Relaxed structures from a DFT study of interstitial F at the metastable form of the coincidence interface of C54 TiSi2(001) with N-terminated wurtzite AlN(000-1)

They can include metastable forms and reference structures, such as a clean host or a free molecule. Learned potentials proposed many of the starting structures, and made any amorphous part.

A slab (Al36N36Si54Ti27, net moment 0.9 μB), relaxed in r2SCAN with the first 30 atoms held:
153
Lattice="9.5153 0 0 4.7153 8.2648 0 0 0 36.88" pbc="T T F"
N 11.171 5.067 13.536
N 3.264 2.288 13.556
N 4.846 5.055 13.551
N 8.016 5.071 13.63
N 9.573 7.799 13.648
N 6.41 7.801 13.685
N 6.425 2.31 13.767
N 9.617 2.317 13.761
N 12.746 7.788 13.779
Al 3.284 0.491 14.213
Al 4.761 3.267 14.203
Al 11.278 3.281 14.186
Al 6.401 5.943 14.205
Al 12.765 5.861 14.19
Al 9.617 5.959 14.163
Al 6.406 0.45 14.312
Al 9.639 0.461 14.348
Al 8.016 3.275 14.295
Si 3.304 4.128 16.388
Si 3.281 1.24 16.669
Si 5.774 5.519 16.674
Si 10.285 5.495 16.679
Si 0.882 0.023 16.814
Si 5.889 0.046 16.786
Ti 5.778 2.685 16.751
Ti 10.445 2.698 16.806
Si 8.1 3.957 16.783
Ti 8.064 6.863 16.813
Ti 12.829 6.898 16.798
Si 8.169 1.311 16.921
N 4.142 1.246 6.141
N 5.437 1.004 6.224
N 3.346 0.232 6.3
N 9.629 0.479 6.444
N 7.992 3.194 6.47
N 11.125 3.235 6.486
N 9.606 5.847 6.512
N 12.763 5.913 6.546
N 6.448 5.977 6.586
Al 9.575 2.293 6.804
Al 8.013 5.003 6.833
Al 6.343 7.795 6.801
Al 6.491 2.418 6.924
Al 11.163 5.02 6.853
Al 4.87 5.202 6.934
Al 9.565 7.528 6.926
Al 13.063 7.63 6.923
Al 3.149 2.623 6.969
N 3.301 2.307 8.796
N 6.405 2.275 8.795
N 9.587 2.292 8.834
N 9.593 7.822 8.789
N 12.713 7.838 8.773
N 6.436 7.858 8.778
N 4.84 5.027 8.855
N 8.01 5.023 8.864
N 11.18 5.039 8.883
Al 6.458 5.992 9.209
Al 3.284 0.461 9.312
Al 9.629 0.493 9.274
Al 8.03 3.21 9.281
Al 11.146 3.215 9.268
Al 9.585 5.937 9.258
Al 12.738 5.967 9.257
Al 6.442 0.462 9.352
Al 4.866 3.22 9.35
N 3.284 0.461 11.215
N 4.868 3.208 11.238
N 11.187 3.198 11.21
N 6.427 6.001 11.185
N 9.585 5.994 11.201
N 12.775 6.006 11.199
N 6.459 0.47 11.275
N 9.613 0.459 11.254
N 8.01 3.2 11.264
Al 11.178 5.061 11.618
Al 3.261 2.297 11.685
Al 9.611 2.297 11.746
Al 4.852 5.078 11.654
Al 8.003 5.066 11.669
Al 6.407 7.805 11.734
Al 9.576 7.799 11.73
Al 6.44 2.305 11.79
Al 12.764 7.8 11.783
Si 4.471 3.388 18.814
Ti 11.667 4.774 18.778
Ti 4.54 0.64 18.869
Si 2.23 2.042 18.874
Si 6.93 2.03 18.922
Si 9.271 3.378 18.927
Ti 6.907 4.78 18.887
Si 4.565 6.166 18.871
Si 9.327 6.17 18.887
Si 6.841 7.519 18.906
Si 11.616 7.512 18.918
Ti 9.312 0.637 19.022
Ti 6.939 0.632 21.047
Ti 2.164 0.653 21.033
Si 4.575 2.059 21
Si 2.115 3.394 20.998
Si 6.883 3.384 21.039
Ti 4.537 4.761 21.011
Ti 9.282 4.789 21.042
Si 11.707 6.133 21.004
Si 6.938 6.17 21.044
Si 9.235 7.529 21.026
Si 9.325 2.057 21.077
Si 4.487 7.475 21.078
Si 5.694 1.334 23.127
Ti 10.466 6.823 23.135
Si 0.95 1.317 23.163
Ti 3.35 2.72 23.155
Ti 8.109 2.724 23.185
Si 5.762 4.111 23.156
Si 10.528 4.1 23.152
Si 3.309 5.436 23.16
Si 8.057 5.443 23.181
Ti 5.712 6.828 23.19
Si 8.1 8.235 23.153
Si 12.867 8.228 23.178
Si 10.454 8.242 25.212
Si 3.308 1.326 25.279
Si 8.073 1.333 25.327
Ti 5.719 2.703 25.274
Ti 10.483 2.702 25.282
Si 3.376 4.114 25.338
Si 5.727 5.406 25.325
Si 10.481 5.442 25.297
Ti 12.88 6.828 25.296
Ti 8.085 6.856 25.305
Si 5.696 8.257 25.292
Si 8.13 4.102 25.364
Si 11.598 7.634 27.272
Ti 4.485 0.56 27.381
Si 6.791 1.91 27.413
Si 9.427 3.441 27.401
Si 9.376 6.161 27.429
Si 6.779 7.62 27.442
Ti 9.253 0.656 27.498
Si 2.176 1.94 27.463
Si 4.523 3.296 27.451
Si 4.734 6.171 27.457
Ti 6.962 4.775 27.57
Ti 11.726 4.908 27.558
Si 8.078 2.616 29.186
Si 7.96 6.729 29.317
Si 12.969 6.995 29.297
Si 4.65 2.032 29.539
Si 2.278 3.165 29.547
Ti 4.582 4.624 29.544
Ti 10.42 7.474 29.466
Ti 9.408 4.702 29.573
Si 11.721 5.355 30.389

A slab (Al36FN36Si54Ti27, net moment 4.1 μB), relaxed in r2SCAN with the first 30 atoms held:
154
Lattice="9.5153 0 0 4.7153 8.2648 0 0 0 36.88" pbc="T T F"
N 11.171 5.067 13.536
N 3.264 2.288 13.556
N 4.846 5.055 13.551
N 8.016 5.071 13.63
N 9.573 7.799 13.648
N 6.41 7.801 13.685
N 6.425 2.31 13.767
N 9.617 2.317 13.761
N 12.746 7.788 13.779
Al 3.284 0.491 14.213
Al 4.761 3.267 14.203
Al 11.278 3.281 14.186
Al 6.401 5.943 14.205
Al 12.765 5.861 14.19
Al 9.617 5.959 14.163
Al 6.406 0.45 14.312
Al 9.639 0.461 14.348
Al 8.016 3.275 14.295
Si 3.304 4.128 16.388
Si 3.281 1.24 16.669
Si 5.774 5.519 16.674
Si 10.285 5.495 16.679
Si 0.882 0.023 16.814
Si 5.889 0.046 16.786
Ti 5.778 2.685 16.751
Ti 10.445 2.698 16.806
Si 8.1 3.957 16.783
Ti 8.064 6.863 16.813
Ti 12.829 6.898 16.798
Si 8.169 1.311 16.921
F 6.422 5.977 4.943
N 6.424 5.976 6.436
N 3.281 0.47 6.523
N 6.452 0.467 6.544
N 9.617 0.472 6.546
N 8.026 3.219 6.492
N 12.764 5.978 6.539
N 4.852 3.215 6.565
N 11.195 3.221 6.572
N 9.6 5.979 6.567
Al 9.598 2.363 6.848
Al 3.218 2.264 6.856
Al 6.501 2.325 6.868
Al 8.03 4.978 6.874
Al 11.237 5.031 6.859
Al 4.768 5.074 6.881
Al 12.746 7.756 6.871
Al 6.458 7.866 6.875
Al 9.535 7.851 6.87
N 3.29 2.314 8.841
N 6.425 2.283 8.821
N 9.6 2.267 8.833
N 4.876 5.045 8.815
N 7.996 5.08 8.809
N 11.154 5.067 8.845
N 6.374 7.79 8.806
N 9.612 7.805 8.824
N 12.753 7.849 8.822
Al 3.278 0.461 9.223
Al 11.184 3.213 9.222
Al 12.765 5.99 9.209
Al 6.458 0.47 9.336
Al 9.613 0.468 9.344
Al 4.863 3.211 9.311
Al 8.022 3.21 9.252
Al 6.426 5.983 9.341
Al 9.588 5.983 9.306
N 3.273 0.449 11.189
N 4.87 3.215 11.228
N 8.02 3.215 11.244
N 11.181 3.212 11.194
N 6.431 5.987 11.236
N 9.58 5.986 11.218
N 12.774 5.997 11.181
N 6.461 0.471 11.284
N 9.617 0.466 11.289
Al 3.26 2.291 11.646
Al 11.183 5.058 11.622
Al 9.617 2.311 11.746
Al 4.836 5.061 11.665
Al 8.012 5.057 11.709
Al 6.417 7.814 11.749
Al 9.569 7.812 11.713
Al 6.44 2.308 11.763
Al 12.756 7.796 11.774
Si 4.469 3.387 18.814
Ti 11.666 4.773 18.779
Ti 4.54 0.639 18.869
Si 2.23 2.04 18.873
Si 6.929 2.029 18.922
Si 9.27 3.377 18.927
Ti 6.905 4.779 18.887
Si 4.564 6.165 18.872
Si 9.326 6.169 18.887
Si 6.84 7.518 18.906
Si 11.614 7.511 18.918
Ti 9.31 0.636 19.023
Ti 6.937 0.631 21.047
Ti 2.162 0.652 21.033
Si 4.573 2.058 21
Si 2.113 3.393 20.999
Si 6.881 3.383 21.039
Ti 4.535 4.76 21.012
Ti 9.28 4.788 21.042
Si 11.706 6.132 21.004
Si 6.937 6.169 21.044
Si 9.233 7.528 21.026
Si 9.323 2.056 21.077
Si 4.486 7.474 21.078
Si 5.692 1.332 23.127
Ti 10.463 6.821 23.135
Si 0.948 1.316 23.163
Ti 3.348 2.718 23.156
Ti 8.107 2.722 23.185
Si 5.76 4.109 23.156
Si 10.525 4.098 23.152
Si 3.307 5.434 23.159
Si 8.055 5.441 23.181
Ti 5.71 6.827 23.19
Si 8.098 8.233 23.153
Si 12.864 8.226 23.178
Si 10.451 8.24 25.212
Si 3.305 1.325 25.279
Si 8.072 1.332 25.327
Ti 5.716 2.702 25.273
Ti 10.48 2.701 25.283
Si 3.373 4.113 25.338
Si 5.724 5.405 25.325
Si 10.479 5.441 25.297
Ti 12.877 6.826 25.296
Ti 8.083 6.855 25.304
Si 5.694 8.255 25.292
Si 8.128 4.101 25.364
Si 11.596 7.633 27.272
Ti 4.482 0.558 27.38
Si 6.788 1.91 27.412
Si 4.52 3.296 27.449
Si 9.425 3.439 27.401
Si 9.374 6.159 27.429
Si 6.776 7.618 27.441
Ti 9.251 0.654 27.498
Si 2.173 1.937 27.465
Si 4.732 6.17 27.457
Ti 6.959 4.774 27.57
Ti 11.724 4.907 27.558
Si 8.073 2.616 29.186
Si 7.958 6.728 29.316
Si 12.967 6.993 29.297
Si 4.642 2.031 29.537
Si 2.273 3.163 29.547
Ti 4.578 4.621 29.544
Ti 10.419 7.473 29.466
Ti 9.405 4.701 29.573
Si 11.719 5.355 30.389

A slab (Al36FN36Si54Ti27, net moment 4 μB), relaxed in r2SCAN with the first 30 atoms held:
154
Lattice="9.5153 0 0 4.7153 8.2648 0 0 0 36.88" pbc="T T F"
N 11.171 5.067 13.536
N 3.264 2.288 13.556
N 4.846 5.055 13.551
N 8.016 5.071 13.63
N 9.573 7.799 13.648
N 6.41 7.801 13.685
N 6.425 2.31 13.767
N 9.617 2.317 13.761
N 12.746 7.788 13.779
Al 3.284 0.491 14.213
Al 4.761 3.267 14.203
Al 11.278 3.281 14.186
Al 6.401 5.943 14.205
Al 12.765 5.861 14.19
Al 9.617 5.959 14.163
Al 6.406 0.45 14.312
Al 9.639 0.461 14.348
Al 8.016 3.275 14.295
Si 3.304 4.128 16.388
Si 3.281 1.24 16.669
Si 5.774 5.519 16.674
Si 10.285 5.495 16.679
Si 0.882 0.023 16.814
Si 5.889 0.046 16.786
Ti 5.778 2.685 16.751
Ti 10.445 2.698 16.806
Si 8.1 3.957 16.783
Ti 8.064 6.863 16.813
Ti 12.829 6.898 16.798
Si 8.169 1.311 16.921
F 8.027 3.223 4.942
N 8.022 3.22 6.434
N 6.451 0.463 6.5
N 6.422 5.977 6.543
N 3.28 0.465 6.56
N 9.618 0.46 6.552
N 4.851 3.225 6.571
N 11.196 3.22 6.556
N 9.601 5.974 6.574
N 12.766 5.977 6.564
Al 6.425 2.224 6.88
Al 3.214 2.298 6.874
Al 9.673 2.317 6.887
Al 11.227 5.015 6.866
Al 4.851 5.114 6.862
Al 7.957 5.099 6.886
Al 6.434 7.766 6.865
Al 12.694 7.797 6.854
Al 9.612 7.86 6.865
N 3.294 2.294 8.843
N 6.456 2.324 8.813
N 9.563 2.285 8.818
N 4.829 5.029 8.841
N 8.032 5.016 8.819
N 11.163 5.075 8.845
N 6.385 7.84 8.831
N 9.576 7.796 8.834
N 12.773 7.828 8.831
Al 11.182 3.216 9.21
Al 6.422 5.977 9.217
Al 12.767 5.989 9.248
Al 3.274 0.457 9.283
Al 6.46 0.468 9.26
Al 9.61 0.47 9.347
Al 4.864 3.215 9.315
Al 9.588 5.975 9.31
Al 8.021 3.209 9.369
N 3.275 0.452 11.219
N 4.87 3.208 11.232
N 11.178 3.208 11.185
N 6.434 5.985 11.186
N 9.581 5.982 11.222
N 12.77 5.995 11.203
N 6.459 0.473 11.255
N 9.615 0.473 11.293
N 8.021 3.21 11.293
Al 4.847 5.064 11.647
Al 11.181 5.056 11.628
Al 3.26 2.293 11.653
Al 8.003 5.07 11.706
Al 6.414 7.802 11.732
Al 9.577 7.812 11.707
Al 6.431 2.295 11.772
Al 9.625 2.305 11.772
Al 12.749 7.801 11.762
Si 4.469 3.387 18.814
Ti 11.666 4.773 18.779
Ti 4.54 0.639 18.869
Si 2.23 2.041 18.873
Si 6.929 2.029 18.922
Si 9.269 3.377 18.927
Ti 6.905 4.779 18.887
Si 4.564 6.165 18.872
Si 9.326 6.169 18.887
Si 6.84 7.519 18.906
Si 11.614 7.512 18.918
Ti 9.31 0.636 19.023
Ti 6.937 0.631 21.047
Ti 2.162 0.652 21.033
Si 4.573 2.059 21
Si 2.113 3.393 20.999
Si 6.881 3.383 21.039
Ti 4.535 4.761 21.012
Ti 9.28 4.788 21.042
Si 11.705 6.133 21.004
Si 6.936 6.169 21.044
Si 9.232 7.528 21.026
Si 9.323 2.056 21.078
Si 4.485 7.474 21.078
Si 5.692 1.332 23.127
Ti 10.463 6.822 23.135
Si 0.948 1.316 23.163
Ti 3.348 2.719 23.156
Ti 8.106 2.722 23.185
Si 5.759 4.109 23.157
Si 10.525 4.098 23.152
Si 3.307 5.434 23.16
Si 8.054 5.441 23.181
Ti 5.71 6.827 23.19
Si 8.098 8.234 23.154
Si 12.864 8.226 23.178
Si 10.451 8.24 25.212
Si 3.305 1.325 25.279
Si 8.071 1.332 25.327
Ti 5.715 2.702 25.273
Ti 10.48 2.701 25.283
Si 3.372 4.113 25.339
Si 5.724 5.405 25.325
Si 10.479 5.441 25.297
Ti 12.877 6.827 25.296
Ti 8.082 6.855 25.305
Si 5.693 8.256 25.292
Si 8.128 4.101 25.365
Si 11.595 7.632 27.272
Ti 4.482 0.558 27.38
Si 6.788 1.91 27.412
Si 9.424 3.439 27.402
Si 9.373 6.159 27.429
Si 6.775 7.619 27.442
Ti 9.25 0.654 27.498
Si 2.173 1.938 27.464
Si 4.52 3.295 27.45
Si 4.732 6.17 27.458
Ti 6.959 4.774 27.57
Ti 11.723 4.907 27.558
Si 8.071 2.617 29.186
Si 7.958 6.729 29.316
Si 12.967 6.993 29.298
Si 4.644 2.031 29.538
Si 2.273 3.163 29.547
Ti 4.577 4.621 29.544
Ti 10.418 7.474 29.466
Ti 9.404 4.701 29.573
Si 11.717 5.354 30.389

A slab (Al36FN36Si54Ti27, net moment 4.1 μB), relaxed in r2SCAN with the first 30 atoms held:
154
Lattice="9.5153 0 0 4.7153 8.2648 0 0 0 36.88" pbc="T T F"
N 11.171 5.067 13.536
N 3.264 2.288 13.556
N 4.846 5.055 13.551
N 8.016 5.071 13.63
N 9.573 7.799 13.648
N 6.41 7.801 13.685
N 6.425 2.31 13.767
N 9.617 2.317 13.761
N 12.746 7.788 13.779
Al 3.284 0.491 14.213
Al 4.761 3.267 14.203
Al 11.278 3.281 14.186
Al 6.401 5.943 14.205
Al 12.765 5.861 14.19
Al 9.617 5.959 14.163
Al 6.406 0.45 14.312
Al 9.639 0.461 14.348
Al 8.016 3.275 14.295
Si 3.304 4.128 16.388
Si 3.281 1.24 16.669
Si 5.774 5.519 16.674
Si 10.285 5.495 16.679
Si 0.882 0.023 16.814
Si 5.889 0.046 16.786
Ti 5.778 2.685 16.751
Ti 10.445 2.698 16.806
Si 8.1 3.957 16.783
Ti 8.064 6.863 16.813
Ti 12.829 6.898 16.798
Si 8.169 1.311 16.921
F 12.768 5.975 4.944
N 12.766 5.978 6.437
N 3.28 0.466 6.549
N 6.45 0.469 6.487
N 9.628 0.461 6.545
N 11.194 3.218 6.541
N 6.426 5.978 6.529
N 4.846 3.218 6.565
N 8.023 3.221 6.551
N 9.597 5.985 6.565
Al 6.46 7.776 6.844
Al 9.593 7.879 6.841
Al 6.442 2.236 6.869
Al 3.21 2.273 6.851
Al 9.656 2.328 6.875
Al 11.167 4.987 6.882
Al 4.907 5.077 6.881
Al 7.959 5.082 6.873
Al 12.696 7.866 6.872
N 3.292 2.308 8.837
N 6.442 2.32 8.824
N 9.576 2.277 8.827
N 4.801 5.049 8.814
N 8.034 5.033 8.827
N 11.194 5.093 8.816
N 6.376 7.834 8.826
N 9.587 7.794 8.829
N 12.773 7.795 8.805
Al 3.275 0.459 9.234
Al 11.191 3.217 9.207
Al 6.418 5.987 9.215
Al 6.455 0.462 9.257
Al 9.614 0.461 9.343
Al 4.854 3.218 9.309
Al 8.021 3.211 9.334
Al 9.595 5.985 9.304
Al 12.767 5.992 9.338
N 3.275 0.453 11.2
N 4.869 3.215 11.227
N 11.178 3.215 11.18
N 6.43 5.982 11.182
N 9.587 5.981 11.216
N 12.769 5.996 11.235
N 6.464 0.471 11.251
N 9.61 0.469 11.289
N 8.022 3.211 11.278
Al 3.26 2.29 11.647
Al 11.174 5.052 11.648
Al 4.854 5.06 11.665
Al 8.005 5.067 11.698
Al 6.417 7.805 11.725
Al 9.575 7.814 11.699
Al 6.434 2.299 11.761
Al 9.621 2.307 11.762
Al 12.749 7.811 11.787
Si 4.47 3.387 18.814
Ti 11.666 4.773 18.779
Ti 4.54 0.639 18.869
Si 2.23 2.041 18.873
Si 6.929 2.029 18.922
Si 9.27 3.377 18.927
Ti 6.906 4.779 18.887
Si 4.564 6.165 18.872
Si 9.326 6.169 18.887
Si 6.84 7.518 18.906
Si 11.614 7.511 18.918
Ti 9.311 0.636 19.023
Ti 6.937 0.631 21.047
Ti 2.162 0.652 21.033
Si 4.573 2.058 21
Si 2.113 3.393 20.999
Si 6.881 3.383 21.039
Ti 4.535 4.76 21.012
Ti 9.28 4.788 21.042
Si 11.706 6.132 21.004
Si 6.937 6.169 21.044
Si 9.233 7.528 21.026
Si 9.323 2.056 21.078
Si 4.486 7.474 21.078
Si 5.692 1.332 23.127
Ti 10.463 6.821 23.135
Si 0.948 1.316 23.163
Ti 3.348 2.719 23.156
Ti 8.107 2.722 23.185
Si 5.76 4.109 23.156
Si 10.526 4.098 23.152
Si 3.307 5.434 23.16
Si 8.055 5.441 23.181
Ti 5.71 6.827 23.19
Si 8.098 8.233 23.153
Si 12.864 8.226 23.178
Si 10.451 8.24 25.212
Si 3.305 1.325 25.279
Si 8.071 1.332 25.327
Ti 5.716 2.702 25.273
Ti 10.48 2.701 25.283
Si 3.373 4.113 25.338
Si 5.724 5.405 25.325
Si 10.479 5.441 25.297
Ti 12.877 6.827 25.296
Ti 8.082 6.855 25.305
Si 5.694 8.256 25.292
Si 8.128 4.101 25.364
Si 11.595 7.632 27.272
Ti 4.482 0.558 27.38
Si 6.788 1.909 27.412
Si 4.52 3.295 27.45
Si 9.425 3.44 27.401
Si 9.374 6.159 27.429
Si 6.776 7.619 27.442
Ti 9.25 0.654 27.498
Si 2.173 1.938 27.464
Si 4.733 6.17 27.458
Ti 6.96 4.774 27.57
Ti 11.724 4.907 27.558
Si 8.071 2.618 29.186
Si 7.959 6.729 29.316
Si 12.968 6.992 29.298
Si 4.646 2.031 29.538
Si 2.274 3.163 29.547
Ti 4.578 4.621 29.544
Ti 10.419 7.474 29.466
Ti 9.405 4.701 29.573
Si 11.718 5.354 30.389

A slab (Al36FN36Si54Ti27, net moment 5 μB), relaxed in r2SCAN with the first 30 atoms held:
154
Lattice="9.5153 0 0 4.7153 8.2648 0 0 0 36.88" pbc="T T F"
N 11.171 5.067 13.536
N 3.264 2.288 13.556
N 4.846 5.055 13.551
N 8.016 5.071 13.63
N 9.573 7.799 13.648
N 6.41 7.801 13.685
N 6.425 2.31 13.767
N 9.617 2.317 13.761
N 12.746 7.788 13.779
Al 3.284 0.491 14.213
Al 4.761 3.267 14.203
Al 11.278 3.281 14.186
Al 6.401 5.943 14.205
Al 12.765 5.861 14.19
Al 9.617 5.959 14.163
Al 6.406 0.45 14.312
Al 9.639 0.461 14.348
Al 8.016 3.275 14.295
Si 3.304 4.128 16.388
Si 3.281 1.24 16.669
Si 5.774 5.519 16.674
Si 10.285 5.495 16.679
Si 0.882 0.023 16.814
Si 5.889 0.046 16.786
Ti 5.778 2.685 16.751
Ti 10.445 2.698 16.806
Si 8.1 3.957 16.783
Ti 8.064 6.863 16.813
Ti 12.829 6.898 16.798
Si 8.169 1.311 16.921
N 3.279 0.467 6.53
N 8.025 3.222 6.501
N 12.767 5.977 6.547
N 6.453 0.467 6.555
N 9.625 0.471 6.556
N 4.849 3.221 6.576
N 11.195 3.221 6.565
N 6.425 5.976 6.56
N 9.597 5.973 6.578
Al 3.226 2.26 6.866
Al 6.495 2.332 6.88
Al 9.591 2.356 6.86
Al 7.979 5.007 6.864
Al 11.238 5.04 6.87
Al 4.818 5.105 6.871
Al 6.461 7.808 6.862
Al 9.531 7.844 6.882
Al 12.757 7.755 6.883
N 3.281 2.315 8.842
N 6.425 2.282 8.828
N 9.604 2.274 8.834
N 4.851 5.032 8.842
N 8.02 5.062 8.836
N 11.157 5.059 8.846
N 6.374 7.818 8.831
N 9.612 7.805 8.831
N 12.752 7.849 8.829
Al 3.273 0.463 9.231
Al 12.764 5.985 9.218
Al 6.458 0.469 9.345
Al 9.616 0.472 9.349
Al 4.858 3.212 9.316
Al 8.025 3.212 9.264
Al 11.183 3.213 9.253
Al 6.425 5.982 9.27
Al 9.59 5.978 9.312
N 3.276 0.451 11.196
N 4.869 3.21 11.234
N 11.181 3.212 11.206
N 6.431 5.987 11.211
N 9.585 5.987 11.224
N 12.77 5.998 11.188
N 6.461 0.471 11.289
N 9.614 0.469 11.295
N 8.021 3.211 11.254
Al 4.843 5.064 11.65
Al 11.184 5.06 11.629
Al 3.263 2.289 11.653
Al 8.007 5.061 11.694
Al 6.417 7.807 11.733
Al 9.57 7.811 11.714
Al 6.439 2.308 11.765
Al 9.615 2.309 11.755
Al 12.756 7.797 11.775
Si 4.47 3.387 18.813
Ti 11.667 4.773 18.779
Ti 4.54 0.639 18.869
Si 2.23 2.04 18.874
Si 6.929 2.03 18.921
Si 9.269 3.378 18.928
Ti 6.904 4.778 18.887
Si 4.565 6.166 18.87
Si 9.325 6.167 18.888
Si 6.838 7.519 18.907
Si 11.615 7.512 18.916
Ti 9.311 0.638 19.023
Ti 6.936 0.631 21.043
Ti 2.16 0.653 21.035
Si 4.57 2.059 20.997
Si 2.114 3.394 21
Si 6.88 3.381 21.04
Ti 4.536 4.76 21.009
Ti 9.281 4.788 21.046
Si 11.706 6.133 21.001
Si 6.939 6.17 21.044
Si 9.231 7.527 21.026
Si 9.32 2.059 21.08
Si 4.485 7.476 21.078
Si 5.692 1.335 23.118
Si 3.309 5.436 23.149
Ti 10.464 6.819 23.131
Si 0.942 1.323 23.167
Ti 3.35 2.716 23.155
Ti 8.101 2.726 23.193
Si 5.76 4.111 23.157
Si 10.527 4.091 23.16
Si 8.05 5.436 23.187
Ti 5.711 6.827 23.19
Si 8.098 8.233 23.155
Si 12.865 8.236 23.17
Si 10.442 8.249 25.193
Si 3.301 1.328 25.283
Si 8.064 1.341 25.335
Ti 5.724 2.692 25.269
Ti 10.489 2.707 25.309
Si 3.366 4.116 25.329
Si 5.751 5.399 25.334
Si 10.471 5.448 25.294
Ti 8.084 6.849 25.308
Ti 12.88 6.83 25.274
Si 5.699 8.26 25.278
Si 8.122 4.104 25.392
Si 11.597 7.647 27.233
Ti 4.478 0.562 27.362
Si 4.557 3.385 27.37
Si 9.431 3.442 27.425
Si 4.691 6.191 27.412
Si 9.383 6.162 27.421
Si 6.759 7.602 27.439
Ti 9.264 0.648 27.459
Si 2.157 1.858 27.534
Si 6.827 1.946 27.464
Ti 11.698 4.924 27.559
Ti 6.934 4.79 27.696
Si 8.293 2.473 29.22
Si 4.053 2.062 29.334
Si 8.085 6.955 29.281
Si 12.984 7.046 29.276
Ti 10.489 7.545 29.437
Ti 4.515 4.667 29.469
Si 1.939 3.226 29.604
Ti 9.371 4.77 29.59
F 6.316 4.723 29.956
Si 11.704 5.443 30.391

A slab (Al36FN36Si54Ti27, net moment 6 μB), relaxed in r2SCAN with the first 30 atoms held:
154
Lattice="9.5153 0 0 4.7153 8.2648 0 0 0 36.88" pbc="T T F"
N 11.171 5.067 13.536
N 3.264 2.288 13.556
N 4.846 5.055 13.551
N 8.016 5.071 13.63
N 9.573 7.799 13.648
N 6.41 7.801 13.685
N 6.425 2.31 13.767
N 9.617 2.317 13.761
N 12.746 7.788 13.779
Al 3.284 0.491 14.213
Al 4.761 3.267 14.203
Al 11.278 3.281 14.186
Al 6.401 5.943 14.205
Al 12.765 5.861 14.19
Al 9.617 5.959 14.163
Al 6.406 0.45 14.312
Al 9.639 0.461 14.348
Al 8.016 3.275 14.295
Si 3.304 4.128 16.388
Si 3.281 1.24 16.669
Si 5.774 5.519 16.674
Si 10.285 5.495 16.679
Si 0.882 0.023 16.814
Si 5.889 0.046 16.786
Ti 5.778 2.685 16.751
Ti 10.445 2.698 16.806
Si 8.1 3.957 16.783
Ti 8.064 6.863 16.813
Ti 12.829 6.898 16.798
Si 8.169 1.311 16.921
F 7.993 5.06 4.326
Al 8.016 5.063 5.996
N 6.452 0.47 6.534
N 8.021 3.238 6.506
N 6.431 5.971 6.512
N 9.595 5.978 6.511
N 3.282 0.469 6.559
N 9.62 0.471 6.566
N 4.848 3.221 6.581
N 11.197 3.225 6.574
N 12.766 5.98 6.569
Al 3.22 2.273 6.871
Al 6.453 2.272 6.897
Al 9.639 2.345 6.898
Al 11.216 5.038 6.874
Al 4.806 5.088 6.894
Al 6.46 7.825 6.889
Al 9.572 7.85 6.869
Al 12.714 7.782 6.869
N 6.441 2.306 8.831
N 9.583 2.279 8.836
N 4.856 5.039 8.836
N 11.164 5.067 8.848
N 6.375 7.808 8.829
N 9.599 7.802 8.835
N 12.765 7.84 8.837
N 3.288 2.312 8.851
N 8.007 5.045 8.927
Al 3.281 0.457 9.241
Al 11.185 3.221 9.236
Al 12.765 5.99 9.227
Al 6.458 0.466 9.3
Al 4.864 3.216 9.32
Al 8.019 3.222 9.316
Al 6.433 5.972 9.29
Al 9.582 5.976 9.284
Al 9.611 0.466 9.353
N 3.272 0.451 11.202
N 4.87 3.212 11.235
N 11.179 3.21 11.199
N 6.425 5.991 11.226
N 9.588 5.988 11.221
N 12.773 5.995 11.193
N 6.46 0.473 11.273
N 9.617 0.471 11.296
N 8.022 3.203 11.283
Al 3.26 2.29 11.648
Al 11.181 5.06 11.622
Al 4.84 5.064 11.658
Al 8.01 5.064 11.684
Al 6.416 7.81 11.74
Al 9.573 7.811 11.702
Al 6.436 2.3 11.767
Al 9.62 2.307 11.764
Al 12.752 7.798 11.764
Si 4.469 3.389 18.813
Ti 11.665 4.774 18.78
Ti 4.54 0.64 18.87
Si 2.23 2.041 18.873
Si 6.929 2.029 18.921
Si 9.269 3.377 18.927
Ti 6.906 4.779 18.888
Si 4.564 6.164 18.871
Si 9.326 6.169 18.887
Si 6.84 7.519 18.906
Si 11.614 7.512 18.917
Ti 9.31 0.637 19.023
Ti 6.937 0.631 21.047
Ti 2.162 0.653 21.033
Si 4.573 2.059 21
Si 2.113 3.393 20.999
Si 6.881 3.383 21.04
Ti 4.535 4.761 21.012
Ti 9.28 4.788 21.042
Si 11.705 6.133 21.004
Si 6.936 6.17 21.044
Si 9.232 7.529 21.026
Si 9.323 2.057 21.078
Si 4.485 7.475 21.078
Si 5.692 1.333 23.127
Ti 10.463 6.822 23.135
Si 0.948 1.316 23.163
Ti 3.348 2.719 23.156
Ti 8.106 2.723 23.186
Si 5.759 4.11 23.157
Si 10.525 4.099 23.152
Si 3.307 5.435 23.16
Si 8.054 5.442 23.181
Ti 5.71 6.827 23.19
Si 8.098 8.234 23.154
Si 12.864 8.227 23.178
Si 10.451 8.241 25.212
Si 3.305 1.325 25.279
Si 8.071 1.332 25.327
Ti 5.716 2.702 25.274
Ti 10.48 2.702 25.283
Si 3.373 4.114 25.339
Si 5.724 5.405 25.325
Si 10.479 5.441 25.297
Ti 12.877 6.827 25.296
Ti 8.082 6.855 25.305
Si 5.693 8.256 25.292
Si 8.128 4.101 25.365
Si 11.595 7.633 27.272
Ti 4.482 0.559 27.38
Si 6.787 1.91 27.413
Si 9.424 3.44 27.402
Si 9.374 6.159 27.429
Si 6.776 7.619 27.442
Ti 9.25 0.655 27.498
Si 2.173 1.939 27.464
Si 4.52 3.296 27.45
Si 4.732 6.171 27.458
Ti 6.959 4.775 27.57
Ti 11.723 4.907 27.558
Si 8.071 2.618 29.187
Si 7.958 6.73 29.317
Si 12.967 6.993 29.298
Si 4.645 2.032 29.538
Si 2.274 3.164 29.547
Ti 4.577 4.622 29.545
Ti 10.419 7.475 29.466
Ti 9.404 4.701 29.573
Si 11.717 5.354 30.389
